Relaxed structures from a DFT study of one CO molecule in amorphous SiO2 with one OH group to six Si (modelled as Si36O75H6)

They can include metastable forms, forms that only their symmetry keeps from distorting, and reference structures, such as a clean host or a free molecule. Many lattices were held, and may come from another functional. Learned potentials proposed many of the starting structures, and made any amorphous part.

A cell of the film (6 H, 75 O and 36 Si atoms), relaxed in r2SCAN+rVV10:
117
Lattice="11.6697 0.0801 -0.1627 0.0801 11.7104 -0.3259 -0.1618 -0.3244 12.2447" pbc="T T T"
O 9.537 11.652 -0.374
H 10.836 6.907 -0.266
O 7.963 6.916 -0.194
O 1.941 2.834 -0.031
Si 1.957 4.432 0.164
O 1.58 8.517 0.191
Si 1.671 1.282 0.27
O 0.107 0.997 0.367
Si 5.344 2.55 0.487
O 9.572 2.501 0.578
O 4.84 1.018 0.747
O 6.937 2.628 0.689
Si 10.289 1.05 0.8
Si 8.256 7.073 1.379
O 4.598 3.501 1.546
O 2.376 0.805 1.655
O 2.22 4.724 1.732
O 9.68 6.326 1.678
Si 1.278 8.587 1.79
O 4.254 10.596 1.84
Si 3.926 0.458 1.985
O 8.445 8.586 1.974
O 0.33 9.869 2.055
O 7.012 6.385 2.185
O 0.519 7.2 2.169
O 10.324 0.743 2.383
Si 3.647 4.459 2.44
O 4.411 5.85 2.612
O 5.258 8.315 2.624
Si 10.869 6.719 2.731
O 2.643 8.69 2.658
H 0.433 10.441 2.829
Si 4.084 9.383 2.898
Si 5.654 6.788 2.975
O 4.32 1.204 3.342
Si 8.986 8.816 3.502
O 11.226 5.398 3.564
O 10.298 7.884 3.711
O 11.083 2.823 3.83
O 3.356 3.688 3.82
Si 10.731 1.248 3.855
O 9.302 10.338 3.89
Si 3.833 2.276 4.434
O 4.219 9.929 4.424
O 0.404 0.341 4.483
Si 10.716 4.226 4.527
O 7.862 8.32 4.535
O 5.891 6.616 4.572
O 7.074 -0.035 4.936
O 9.545 1.027 4.935
O 9.118 4.309 4.87
Si 8.706 11.432 4.94
O 2.6 1.672 5.266
O 5.144 2.522 5.316
Si 7.008 7.362 5.48
H 6.367 0.059 5.588
Si 1.462 0.621 5.694
O 2.235 10.928 5.799
O 11.488 4.38 5.946
Si 3.772 10.398 5.905
Si 8.326 4.698 6.239
O 7.917 6.25 6.196
O 7.063 3.763 6.529
O 8.914 10.989 6.493
O 6.339 8.296 6.586
Si 5.535 3.29 6.665
O 4.622 -0.062 6.752
O 4.524 4.55 6.825
O 0.671 1.3 6.909
O 3.946 9.202 6.985
O 9.349 4.546 7.497
Si 10.972 4.569 7.466
Si 5.161 8.354 7.674
O 11.134 10.308 7.728
Si 9.817 11.255 7.807
O 5.398 2.212 7.868
O 2.363 5.726 7.947
O 1.104 8.129 7.933
Si 3.958 5.447 8.044
O 10.164 1.112 8.145
O 11.454 5.964 8.089
O 4.659 6.886 8.073
Si 4.797 0.75 8.176
Si -0.035 1.688 8.302
O 11.541 3.359 8.356
Si 1.18 6.636 8.558
Si 0.667 9.501 8.685
O 1.956 10.47 8.745
O 3.377 0.881 8.945
O 5.784 9.028 8.988
O 5.815 -0.071 9.109
H 8.219 5.498 9.056
O 9.053 10.957 9.187
O 4.283 4.551 9.334
O 0.832 1.133 9.528
O 7.414 5.75 9.532
Si 2.141 0.204 9.731
Si 5.812 10.392 9.837
O 1.3 6.79 10.179
O 0.218 9.159 10.21
O 4.446 10.363 10.682
O 7.986 1.374 10.785
O 7.094 10.576 10.803
Si 8.33 -0.226 10.897
Si 4.448 4.308 10.902
H 0.453 5.187 11.052
Si 7.266 5.389 11.098
Si 0.495 7.863 11.148
O 4.782 2.737 11.236
O 2.241 0.125 11.338
O 8.084 4.01 11.411
O 5.688 5.196 11.447
O 10.716 7.362 11.404
H 4.343 11.044 11.362
O 3.057 4.724 11.596
O 0.403 4.767 11.925
Si 8.071 2.499 11.967

A cell of the film with one added CO (1 C, 6 H, 76 O and 36 Si atoms), relaxed in r2SCAN+rVV10:
119
Lattice="12.0737 -0.1073 0.0112 -0.1102 12.2191 0.2477 0.0128 0.2441 11.6212" pbc="T T T"
O 5.668 4.133 0.226
O 10.56 4.143 0.238
Si 4.095 4.449 0.21
Si 12.013 3.467 0.327
O 5.155 8.583 0.625
O 11.842 1.921 0.713
O 7.69 2.512 0.68
Si 11.229 7.572 0.662
O 2.632 9.28 0.774
Si 7.307 0.955 0.903
Si 7.14 4.016 0.869
O 7.757 8.382 0.916
O 5.697 0.773 0.967
O 10.355 8.799 1.246
O 0.829 4.331 1.465
O 10.352 -0.054 1.626
Si 4.031 9.219 1.579
O 3.478 4.241 1.69
O 3.221 0.657 1.836
H 0.092 5.954 1.832
O 11.796 6.743 1.945
Si 4.708 0.048 2.024
Si 11.437 1.061 2.021
Si 8.9 8.759 1.956
O 4.547 10.681 2.037
O 7.928 0.508 2.358
O 7.097 4.462 2.414
O 0.673 0.39 2.518
Si 2.087 4.062 2.494
O 8.535 10.215 2.527
O 3.794 8.298 2.883
Si 9.046 11.697 2.852
Si 2.101 0.975 2.954
O 1.981 2.584 3.114
O 8.915 7.657 3.141
H 0.74 7.815 3.08
O 10.847 2.052 3.163
O 5.246 0.397 3.502
O 1.95 5.151 3.651
O 1.203 8.452 3.656
Si 7.292 3.944 3.932
O 8.803 3.417 4.103
Si 2.736 8.329 4.123
O 6.252 2.747 4.191
O 2.476 0.284 4.35
O 9.619 11.69 4.374
Si 10.247 2.806 4.455
Si 5.678 1.357 4.724
Si 9.485 7.657 4.656
O 10.681 6.591 4.792
O 11.238 4.021 4.851
O 6.993 5.145 4.951
O 10.037 9.14 4.991
O 3.042 9.641 5.015
O 3.02 7.03 5.053
Si 2.26 5.616 5.187
Si 9.544 10.567 5.54
O 6.794 0.593 5.627
O 4.357 1.618 5.629
O 10.108 1.821 5.735
Si 11.347 5.416 5.671
O 8.294 7.308 5.68
O 5.474 10.472 5.671
Si 3.057 0.662 5.805
O 0.831 5.803 5.937
O 3.209 4.569 5.95
O 8.014 10.507 6.034
Si 7.252 6.172 6.166
Si 3.98 10.123 6.217
Si 6.656 11.286 6.405
O 1.891 1.477 6.55
O 5.854 6.858 6.58
H 2.897 4.039 6.694
O 10.452 10.902 6.849
O 3.396 11.521 6.812
O 10.567 5.33 7.085
H 0.319 10.439 7.098
O 4.189 8.941 7.299
Si 10.173 1.937 7.351
O 7.924 5.391 7.427
Si 5.316 7.854 7.737
O 1.039 10.505 7.742
O 11.727 2.174 7.758
Si 1.198 1.865 7.948
O 9.284 3.178 7.869
O 9.57 0.597 8.032
Si 9.325 4.793 7.971
O 6.488 11.241 8.035
O 6.652 8.652 8.222
Si 9.931 11.266 8.37
O 2.049 3.139 8.49
O 8.761 10.264 8.847
O 1.291 0.6 8.936
O 4.588 6.951 8.853
Si 7.156 10.027 8.899
Si 0.71 11.262 9.136
O 4.42 0.984 9.227
O 2.339 5.653 9.278
O 11.172 11.102 9.377
O 9.562 5.216 9.503
Si 2.106 4.126 9.764
Si 3.363 6.783 9.873
O 2.635 8.194 10.095
C 4.305 12.274 10.129
O 1.508 10.565 10.33
O 0.68 3.982 10.515
O 6.731 9.988 10.474
O 6.646 7.345 10.603
O 3.314 3.723 10.782
H 7.094 6.574 10.988
Si 9.639 5.454 11.083
Si 1.804 9.176 11.07
O 7.935 0.327 11.314
O 3.855 6.212 11.32
H 7.374 11.734 11.279
O 10.249 6.917 11.361
O 0.395 8.46 11.395
Si 6.569 8.687 11.48
O 8.134 5.291 11.691

A cell of the film with one added CO (1 C, 6 H, 76 O and 36 Si atoms), relaxed in r2SCAN+rVV10:
119
Lattice="12.0737 -0.1073 0.0112 -0.1102 12.2191 0.2477 0.0128 0.2441 11.6212" pbc="T T T"
O 5.663 4.117 0.228
O 10.555 4.155 0.229
Si 4.093 4.444 0.205
Si 12.003 3.466 0.321
O 5.136 8.584 0.617
O 11.816 1.922 0.703
O 7.697 2.507 0.666
Si 11.211 7.578 0.661
O 2.615 9.277 0.78
O 5.726 0.736 0.943
Si 7.334 0.946 0.895
Si 7.142 4.008 0.858
O 7.736 8.399 0.922
O 10.337 8.8 1.254
O 0.82 4.327 1.46
Si 4.017 9.215 1.581
O 3.47 4.247 1.683
O 3.252 0.691 1.831
H 0.075 5.954 1.824
O 11.785 6.744 1.938
O 10.262 12.141 1.889
Si 4.726 0.048 2.012
Si 11.448 1.053 2.016
Si 8.882 8.764 1.964
O 4.528 10.681 2.03
O 7.953 0.522 2.358
O 7.11 4.458 2.403
O 0.704 0.399 2.483
Si 2.08 4.07 2.489
O 8.523 10.219 2.543
Si 2.121 0.989 2.944
O 3.789 8.293 2.884
Si 9.055 11.695 2.863
O 1.983 2.595 3.118
O 8.891 7.658 3.145
H 0.735 7.816 3.077
O 10.86 2.036 3.168
O 5.274 0.389 3.488
O 1.941 5.164 3.642
O 1.198 8.454 3.653
Si 7.303 3.943 3.922
O 8.814 3.416 4.096
Si 2.73 8.331 4.123
O 6.265 2.745 4.18
O 2.489 0.29 4.337
O 9.618 11.684 4.389
Si 10.255 2.797 4.452
Si 5.692 1.354 4.712
Si 9.476 7.65 4.655
O 11.247 4.013 4.844
O 10.671 6.581 4.774
O 6.995 5.143 4.941
O 10.031 9.13 4.994
O 3.039 9.645 5.009
O 3.014 7.032 5.055
Si 2.25 5.62 5.18
Si 9.539 10.556 5.549
O 6.801 0.594 5.628
O 4.368 1.618 5.611
O 10.11 1.818 5.735
Si 11.341 5.412 5.66
O 8.294 7.298 5.69
O 5.471 10.478 5.667
Si 3.064 0.668 5.796
O 3.194 4.566 5.942
O 0.822 5.81 5.931
O 8.008 10.498 6.041
Si 7.247 6.162 6.165
Si 3.976 10.128 6.211
Si 6.655 11.286 6.405
O 1.899 1.49 6.535
O 5.852 6.854 6.581
H 2.875 4.041 6.687
O 3.393 11.525 6.804
O 10.446 10.884 6.859
O 10.554 5.327 7.07
H 0.311 10.423 7.103
O 4.187 8.942 7.289
Si 10.179 1.932 7.351
O 7.912 5.371 7.423
Si 5.313 7.857 7.733
O 1.039 10.497 7.737
O 11.734 2.167 7.753
Si 1.208 1.863 7.938
O 9.291 3.171 7.873
O 9.575 0.592 8.033
Si 9.319 4.786 7.964
O 6.485 11.25 8.035
O 6.647 8.658 8.219
Si 9.933 11.261 8.38
O 2.048 3.145 8.482
O 1.305 0.597 8.922
C 4.964 1.623 8.868
O 4.581 6.959 8.851
Si 7.148 10.033 8.9
O 8.754 10.27 8.864
Si 0.721 11.261 9.131
O 5.905 2.134 9.249
O 2.335 5.653 9.277
O 11.182 11.101 9.379
O 9.563 5.224 9.491
Si 2.1 4.126 9.76
Si 3.36 6.782 9.872
O 2.622 8.185 10.106
O 1.52 10.565 10.325
O 0.676 3.977 10.511
O 6.706 9.997 10.472
O 6.644 7.355 10.601
O 3.312 3.72 10.773
H 7.088 6.581 10.986
Si 9.63 5.46 11.072
Si 1.79 9.175 11.072
O 7.991 0.311 11.327
O 3.863 6.207 11.313
H 7.412 11.737 11.267
O 10.231 6.927 11.357
O 0.373 8.476 11.394
Si 6.555 8.694 11.479
O 8.123 5.289 11.673

A cell of the film with one added CO (1 C, 6 H, 76 O and 36 Si atoms), relaxed in r2SCAN+rVV10:
119
Lattice="12.0737 -0.1073 0.0112 -0.1102 12.2191 0.2477 0.0128 0.2441 11.6212" pbc="T T T"
O 5.657 4.12 0.227
O 10.55 4.145 0.23
Si 4.087 4.448 0.214
Si 12.005 3.472 0.318
O 5.139 8.598 0.626
O 11.835 1.926 0.706
O 7.682 2.503 0.674
Si 11.212 7.578 0.653
O 2.609 9.257 0.776
O 5.716 0.727 0.95
Si 7.322 0.941 0.902
Si 7.134 4.006 0.863
O 7.739 8.404 0.926
O 10.341 8.807 1.238
O 0.821 4.339 1.453
Si 4.006 9.212 1.586
O 3.47 4.254 1.694
O 3.239 0.702 1.83
H 0.084 5.966 1.824
O 11.79 6.756 1.935
O 10.254 12.16 1.883
Si 4.709 0.05 2.018
Si 11.444 1.064 2.018
Si 8.892 8.769 1.959
O 4.496 10.683 2.045
O 7.944 0.52 2.366
O 7.099 4.458 2.407
O 0.689 0.403 2.504
Si 2.073 4.079 2.489
O 8.534 10.221 2.544
Si 2.112 0.998 2.947
O 3.781 8.285 2.887
Si 9.055 11.701 2.862
O 1.969 2.604 3.118
O 8.915 7.66 3.138
H 0.734 7.822 3.084
O 10.851 2.054 3.161
O 5.26 0.397 3.493
O 1.929 5.182 3.632
O 1.195 8.453 3.669
Si 7.297 3.946 3.927
O 8.81 3.428 4.101
Si 2.729 8.327 4.133
O 6.261 2.747 4.191
O 2.495 0.297 4.334
O 9.627 11.691 4.385
Si 10.252 2.808 4.453
Si 5.691 1.352 4.718
Si 9.492 7.655 4.652
O 10.688 6.589 4.783
O 11.245 4.02 4.852
O 6.989 5.148 4.944
O 10.042 9.137 4.991
O 3.045 9.643 5.014
O 3.011 7.031 5.067
Si 2.252 5.613 5.173
Si 9.547 10.562 5.545
O 6.814 0.592 5.617
O 4.377 1.608 5.635
O 10.109 1.821 5.731
Si 11.351 5.416 5.67
O 8.302 7.302 5.678
O 5.474 10.482 5.669
Si 3.063 0.667 5.796
O 3.188 4.504 5.857
O 0.834 5.803 5.944
O 8.015 10.498 6.035
Si 7.253 6.172 6.16
Si 3.981 10.129 6.216
Si 6.663 11.287 6.403
O 1.894 1.481 6.535
O 5.859 6.863 6.58
H 3.049 4.151 6.744
O 3.389 11.524 6.808
O 10.451 10.892 6.857
O 10.564 5.337 7.08
H 0.317 10.414 7.1
Si 10.179 1.935 7.347
O 4.195 8.947 7.297
O 7.92 5.382 7.42
Si 5.321 7.861 7.736
O 1.039 10.477 7.741
O 11.733 2.169 7.753
Si 1.205 1.86 7.935
O 9.293 3.179 7.864
O 9.575 0.596 8.031
Si 9.325 4.792 7.964
O 6.491 11.25 8.032
O 6.656 8.659 8.225
C 5.382 3.47 8.404
Si 9.936 11.266 8.378
O 2.055 3.123 8.499
O 1.307 0.588 8.914
O 6.222 2.852 8.854
O 4.591 6.958 8.85
Si 7.153 10.038 8.902
O 8.759 10.273 8.864
Si 0.722 11.253 9.129
O 2.351 5.64 9.264
O 11.183 11.102 9.378
O 9.556 5.221 9.496
Si 2.103 4.119 9.763
Si 3.364 6.776 9.865
O 2.622 8.178 10.093
O 1.522 10.56 10.324
O 0.671 3.991 10.506
O 6.709 10.001 10.474
O 6.638 7.357 10.613
O 3.301 3.717 10.794
H 7.087 6.587 11
Si 9.626 5.454 11.077
Si 1.79 9.164 11.063
O 7.981 0.307 11.335
O 3.857 6.207 11.312
H 7.397 11.742 11.264
O 10.226 6.92 11.362
O 0.37 8.464 11.373
Si 6.555 8.702 11.485
O 8.119 5.284 11.678

A cell of the film with one added CO (1 C, 6 H, 76 O and 36 Si atoms), relaxed in r2SCAN+rVV10:
119
Lattice="12.0737 -0.1073 0.0112 -0.1102 12.2191 0.2477 0.0128 0.2441 11.6212" pbc="T T T"
O 5.687 4.128 0.22
O 10.58 4.153 0.208
Si 4.112 4.433 0.204
Si 12.024 3.459 0.314
O 5.167 8.568 0.625
O 11.828 1.918 0.707
O 7.709 2.511 0.667
Si 11.231 7.567 0.708
O 2.667 9.334 0.763
Si 7.315 0.957 0.895
Si 7.161 4.015 0.859
O 7.769 8.388 0.904
O 5.704 0.779 0.957
O 10.354 8.786 1.302
O 0.839 4.32 1.456
Si 4.055 9.225 1.581
O 3.489 4.217 1.68
O 3.225 0.626 1.825
H 0.08 5.924 1.85
O 10.238 12.149 1.863
Si 4.725 0.049 2.018
Si 11.434 1.046 2.01
O 11.771 6.706 1.98
Si 8.883 8.759 1.977
O 4.599 10.678 2.04
O 7.93 0.517 2.355
O 7.115 4.461 2.405
O 0.674 0.375 2.493
Si 2.096 4.045 2.484
O 8.513 10.219 2.536
Si 9.04 11.698 2.848
Si 2.102 0.955 2.937
O 3.794 8.299 2.875
O 1.986 2.564 3.096
H 0.729 7.797 3.095
O 10.841 2.023 3.163
O 8.864 7.66 3.165
O 5.248 0.415 3.497
O 1.965 5.13 3.645
O 1.203 8.454 3.64
Si 7.295 3.949 3.927
O 8.796 3.398 4.101
Si 2.733 8.33 4.114
O 6.236 2.77 4.196
O 2.468 0.272 4.338
Si 10.245 2.796 4.444
O 9.616 11.7 4.369
Si 5.666 1.374 4.724
Si 9.464 7.667 4.671
O 11.242 4.023 4.79
O 10.659 6.597 4.788
O 7.011 5.161 4.939
O 3.01 7.027 5.042
O 10.023 9.151 4.979
O 3.044 9.642 5.003
Si 2.253 5.613 5.179
Si 9.539 10.578 5.535
O 6.78 0.61 5.629
O 4.336 1.627 5.619
Si 11.333 5.403 5.634
O 10.116 1.844 5.75
O 8.291 7.318 5.716
O 5.473 10.48 5.665
Si 3.044 0.66 5.792
O 0.813 5.805 5.911
O 3.192 4.577 5.968
O 8.011 10.528 6.034
Si 7.249 6.171 6.173
Si 3.98 10.127 6.207
Si 6.65 11.301 6.404
O 1.871 1.467 6.538
O 5.847 6.848 6.588
H 2.873 4.058 6.717
O 10.451 10.923 6.837
O 3.395 11.524 6.801
O 10.548 5.271 7.042
H 0.308 10.496 7.069
O 4.183 8.94 7.285
Si 10.175 1.94 7.368
O 7.913 5.372 7.428
Si 5.311 7.859 7.735
O 1.034 10.528 7.711
O 11.729 2.179 7.775
Si 1.2 1.86 7.945
O 9.275 3.164 7.912
O 9.574 0.595 8.039
Si 9.316 4.779 7.968
O 6.482 11.254 8.033
C 11.252 7.952 8.056
O 6.646 8.663 8.211
Si 9.932 11.263 8.365
O 2.069 3.128 8.477
O -0.056 7.529 8.694
O 8.755 10.27 8.845
O 1.3 0.597 8.936
O 4.586 6.97 8.863
Si 7.149 10.037 8.892
Si 0.716 11.261 9.123
O 2.36 5.638 9.275
O 11.178 11.091 9.367
O 9.582 5.258 9.482
Si 2.129 4.11 9.757
Si 3.367 6.776 9.883
O 2.625 8.173 10.13
O 1.507 10.54 10.304
O 0.705 3.957 10.509
O 6.716 9.994 10.467
O 6.667 7.35 10.589
O 3.341 3.706 10.768
H 7.107 6.576 10.977
Si 9.656 5.471 11.069
Si 1.81 9.18 11.092
O 7.951 0.317 11.32
O 3.868 6.197 11.323
H 7.375 11.739 11.268
O 10.265 6.933 11.369
O 0.414 8.482 11.486
Si 6.578 8.687 11.472
O 8.152 5.292 11.677

A cell of the film with one added CO (1 C, 6 H, 76 O and 36 Si atoms), relaxed in r2SCAN+rVV10:
119
Lattice="12.0737 -0.1073 0.0112 -0.1102 12.2191 0.2477 0.0128 0.2441 11.6212" pbc="T T T"
O 5.696 4.124 0.232
Si 4.122 4.433 0.229
O 10.619 4.178 0.313
Si -0.001 3.608 0.366
Si 11.232 7.558 0.616
O 5.146 8.555 0.59
O 7.667 2.47 0.742
O 11.954 1.949 0.771
O 2.624 9.244 0.773
Si 7.161 3.993 0.886
O 7.742 8.387 0.921
O 5.643 0.772 1.008
Si 7.254 0.921 0.958
O 10.355 8.787 1.19
O 0.896 4.371 1.5
O 10.326 0.017 1.606
Si 4.03 9.179 1.567
O 3.53 4.222 1.719
H 0.129 5.976 1.818
O 3.168 0.577 1.859
O 11.814 6.759 1.911
Si 8.917 8.746 1.93
Si 4.668 0.004 2.044
Si 11.444 1.087 2.041
O 4.552 10.643 2.017
O 7.894 0.461 2.4
O 7.131 4.474 2.424
Si 2.14 4.05 2.529
O 8.582 10.203 2.511
O 0.629 0.376 2.597
Si 9.056 11.693 2.843
O 3.804 8.261 2.874
Si 2.078 0.946 2.989
O 10.835 2.116 3.128
O 1.999 2.56 3.116
O 8.944 7.626 3.098
H 0.762 7.834 3.072
O 5.207 0.341 3.525
O 2.022 5.115 3.707
O 1.226 8.447 3.672
Si 7.292 3.927 3.937
O 6.27 2.7 4.124
Si 2.762 8.321 4.128
O 8.81 3.439 4.151
O 9.67 11.669 4.348
O 2.466 0.269 4.385
Si 10.262 2.822 4.451
Si 9.495 7.62 4.62
Si 5.681 1.334 4.708
O 10.703 6.571 4.776
O 11.265 4.014 4.878
O 10.035 9.106 4.949
O 6.946 5.09 4.984
O 3.086 9.643 5
O 3.047 7.036 5.077
Si 2.297 5.62 5.234
Si 9.577 10.539 5.505
O 6.8 0.581 5.614
O 4.37 1.635 5.616
O 8.297 7.255 5.63
O 10.164 1.772 5.677
Si 11.371 5.418 5.683
O 5.523 10.43 5.669
Si 3.087 0.658 5.818
O 3.241 4.606 6.046
O 0.853 5.813 5.951
O 8.054 10.515 6.017
Si 7.258 6.14 6.168
Si 4.022 10.112 6.211
Si 6.688 11.274 6.395
O 1.933 1.471 6.581
O 5.872 6.845 6.586
H 2.905 4.061 6.769
O 10.501 10.833 6.809
O 3.47 11.523 6.806
O 10.59 5.344 7.096
H 0.39 10.416 7.07
Si 10.203 1.904 7.289
O 4.207 8.927 7.297
O 7.951 5.386 7.436
O 11.743 2.162 7.738
Si 5.337 7.845 7.738
O 1.12 10.527 7.697
O 9.298 3.153 7.758
O 9.612 0.542 7.946
Si 1.21 1.851 7.962
Si 9.35 4.76 7.958
O 6.523 11.238 8.025
O 6.675 8.644 8.212
Si 9.973 11.208 8.323
O 2.053 3.12 8.525
O 8.786 10.24 8.83
O 1.284 0.585 8.948
O 4.623 6.945 8.865
Si 7.18 10.019 8.888
Si 0.752 11.236 9.109
O 2.382 5.63 9.277
O 11.217 11.007 9.316
O 9.603 5.116 9.508
Si 2.128 4.117 9.788
Si 3.397 6.762 9.879
O 2.66 8.167 10.094
O 1.557 10.543 10.302
O 9.742 2.249 10.422
C 10.266 1.24 10.482
O 0.704 4.011 10.548
O 6.732 9.975 10.46
O 6.685 7.326 10.596
O 3.332 3.706 10.808
H 7.129 6.557 10.989
Si 9.673 5.41 11.083
Si 1.815 9.152 11.051
O 3.878 6.194 11.332
O 10.252 6.897 11.319
O 0.394 8.45 11.342
H 7.265 11.688 11.321
O 7.855 0.255 11.382
Si 6.574 8.67 11.466
O 8.167 5.236 11.685

A cell of the film with one added CO (1 C, 6 H, 76 O and 36 Si atoms), relaxed in r2SCAN+rVV10:
119
Lattice="11.9688 -0.2539 -0.1469 -0.2523 11.9555 0.0988 -0.1467 0.0987 11.6706" pbc="T T T"
Si 11.306 1.602 -0.054
O 1.561 4.622 0.023
O 3.481 0.835 0.061
O 7.767 3.17 0.081
O 5.159 3.302 0.325
Si 8.04 4.77 0.306
O 0.916 1.587 0.373
Si -0.016 4.657 0.355
Si 4.969 9.139 0.357
O 6.605 5.475 0.569
O 4.881 10.756 0.656
Si 5.128 4.84 0.847
O 10.589 1.224 1.338
O 8.916 8.813 1.314
O 9.034 5.086 1.546
O 5.418 8.359 1.688
O 11.58 4.28 1.788
O 1.687 7.093 2.046
H 6.181 8.616 2.223
H 5.623 0.072 2.262
C 0.683 7.568 2.281
O 4.753 4.867 2.393
Si 10.814 0.209 2.577
O 5.404 0.96 2.577
Si 10.154 4.535 2.554
O 9.402 11.059 2.595
O 0.033 11.677 2.744
Si 9.132 9.47 2.781
O 2.835 0.337 2.908
H 10.955 8.184 3.148
O 9.529 3.206 3.248
Si 4.112 1.145 3.537
O 10.316 8.753 3.604
O 7.723 9.386 3.601
Si 1.359 11.443 3.629
O 3.84 2.729 3.713
Si 4.565 4.19 3.839
O 10.545 5.551 3.763
O 1.707 9.84 3.832
O 10.655 1.007 4.005
Si 10.125 2.445 4.548
O 6.036 4.072 4.489
O 3.61 5.212 4.646
O 1.04 5.583 4.913
O 1.334 0.074 5.012
O 4.365 0.48 5.013
Si 11.457 5.061 5.028
O 4.052 9.749 4.957
Si 2.538 9.207 5.109
Si 7.561 10.034 5.098
O 6.294 11.024 5.149
H 9.207 11.65 5.148
O 11.259 3.438 5.167
O 2.564 7.611 5.276
H 6.208 3.766 5.39
Si 2.493 5.996 5.473
O 8.896 10.822 5.536
Si 4.759 11.046 5.626
O 9.035 2.165 5.719
O 7.355 8.837 6.157
O 10.987 5.905 6.321
O 1.88 9.89 6.455
Si 0.988 11.264 6.522
O 11.436 10.574 6.617
O 2.67 5.539 7.031
Si 8.592 2.846 7.132
O 6.994 3.134 7.095
O 8.491 6.665 7.099
O 4.546 10.899 7.223
O 9.346 4.231 7.346
Si 9.796 5.761 7.406
Si 8.175 8.22 7.396
O 1.758 0.348 7.541
O 1.888 3.051 7.479
O 4.472 3.626 7.56
O 9.609 8.931 7.591
Si 2.978 4.193 7.888
Si 10.524 10.202 7.886
O 5.554 1.216 8.014
O 11.62 1.554 8.067
Si 5.755 2.802 8.097
Si 1.279 1.743 8.212
H 2.272 9.153 8.287
O 9.643 11.477 8.327
O 8.993 1.912 8.392
Si 5.106 11.635 8.54
O 7.307 8.4 8.746
Si 10.262 0.986 8.777
O 10.396 6.149 8.848
O 6.494 10.918 8.965
O 11.544 9.865 9.094
O 2.692 9.188 9.158
O 2.886 4.476 9.473
O 6.119 3.213 9.611
O 1.878 1.746 9.704
Si 6.957 9.597 9.779
O 4.138 11.596 9.837
O 2.065 6.815 10.179
O 10.528 0.88 10.373
Si 9.953 6.335 10.383
Si 2.263 8.383 10.483
O 8.256 10.04 10.641
O 8.61 5.469 10.657
O 9.656 7.871 10.71
Si 2.558 5.405 10.753
O 5.827 9.038 10.773
Si 0.043 10.193 10.78
O 1.073 11.401 10.988
Si 1.851 0.948 11.104
O 0.836 8.839 11.116
O 5.986 1.117 11.246
Si 6.205 2.713 11.155
O 11.017 3.258 11.193
Si 4.672 0.158 11.257
O 11.18 5.871 11.318
Si 9.343 9.227 11.508
O 3.869 5.695 11.64
O 3.379 8.674 11.607
O 10.725 10.075 11.617

A cell of the film with one added CO (1 C, 6 H, 76 O and 36 Si atoms), relaxed in r2SCAN+rVV10:
119
Lattice="11.9688 -0.2539 -0.1469 -0.2523 11.9555 0.0988 -0.1467 0.0987 11.6706" pbc="T T T"
Si 11.294 1.602 -0.053
O 10.878 9.97 -0.036
O 3.48 0.861 0.06
O 7.769 3.183 0.062
O 5.163 3.3 0.33
Si 8.032 4.785 0.282
Si 4.983 9.154 0.348
O 0.908 1.609 0.371
Si -0.028 4.676 0.366
O 6.595 5.483 0.548
O 4.868 10.769 0.651
Si 5.123 4.842 0.839
O 10.57 1.166 1.322
O 8.88 8.806 1.296
O 9.025 5.11 1.525
O 5.455 8.389 1.678
O 11.581 4.317 1.805
H 6.189 8.686 2.235
H 5.653 0.068 2.253
O 4.764 4.878 2.39
Si 10.141 4.562 2.536
Si 10.856 0.185 2.577
O 5.458 0.953 2.591
O 9.516 10.966 2.657
O 0.097 11.712 2.734
Si 9.124 9.405 2.783
O 2.889 0.336 2.909
O 9.523 3.229 3.224
Si 4.16 1.142 3.544
H 10.303 7.624 3.577
O 10.27 8.594 3.576
O 7.69 9.403 3.576
Si 1.41 11.441 3.624
O 3.89 2.725 3.715
O 10.499 5.605 3.75
Si 4.575 4.203 3.838
O 1.748 9.842 3.82
O 10.659 1.021 3.982
Si 10.12 2.459 4.519
O 6.039 4.134 4.511
O 3.579 5.195 4.631
O 1.01 5.627 4.875
O 1.367 0.066 5.009
O 4.395 0.479 5.023
Si 11.436 5.093 5.006
O 4.083 9.744 4.959
O 11.245 3.472 5.128
Si 2.566 9.2 5.094
Si 7.58 10.04 5.086
H 9.244 11.637 5.11
O 6.32 11.032 5.179
O 2.587 7.605 5.267
H 6.204 3.808 5.407
Si 2.47 5.996 5.45
O 8.926 10.817 5.509
Si 4.779 11.04 5.638
O 9.031 2.186 5.692
O 7.408 8.834 6.14
O 10.957 5.927 6.301
O 1.908 9.876 6.446
Si 1.022 11.251 6.517
O 11.468 10.569 6.623
O 2.608 5.513 7.005
Si 8.59 2.848 7.115
O 6.992 3.141 7.092
O 8.479 6.668 7.135
O 4.557 10.895 7.233
O 9.348 4.23 7.345
O 4.927 7.495 7.346
Si 9.79 5.762 7.413
Si 8.211 8.24 7.398
O 1.79 0.326 7.544
O 1.895 3.019 7.463
O 4.467 3.656 7.55
O 9.666 8.91 7.577
Si 2.956 4.183 7.874
Si 10.561 10.193 7.893
O 5.521 1.239 8.002
O 11.626 1.525 8.034
Si 5.743 2.822 8.089
Si 1.285 1.717 8.204
C 4.885 6.88 8.302
H 2.285 9.154 8.297
O 9.653 11.453 8.326
O 8.999 1.895 8.357
Si 5.101 11.658 8.541
O 7.355 8.473 8.745
Si 10.267 0.973 8.756
O 10.412 6.145 8.846
O 6.505 10.977 8.975
O 11.57 9.872 9.114
O 2.7 9.192 9.17
O 2.845 4.461 9.46
O 6.109 3.225 9.605
O 1.858 1.734 9.704
Si 6.98 9.657 9.782
O 4.129 11.611 9.835
O 2.067 6.816 10.163
O 10.534 0.899 10.353
Si 9.95 6.351 10.375
Si 2.273 8.379 10.493
O 8.6 5.49 10.636
Si 2.545 5.401 10.738
O 9.648 7.891 10.684
O 8.273 10.088 10.655
O 5.841 9.077 10.756
Si 0.058 10.188 10.807
O 1.08 11.401 11.028
Si 1.844 0.956 11.115
Si 6.204 2.72 11.147
O 0.854 8.836 11.136
O 5.986 1.124 11.238
O 10.987 3.268 11.235
Si 4.664 0.173 11.254
O 11.162 5.884 11.324
Si 9.343 9.237 11.507
O 3.851 5.678 11.636
O 3.407 8.651 11.604
O 1.397 4.732 11.688
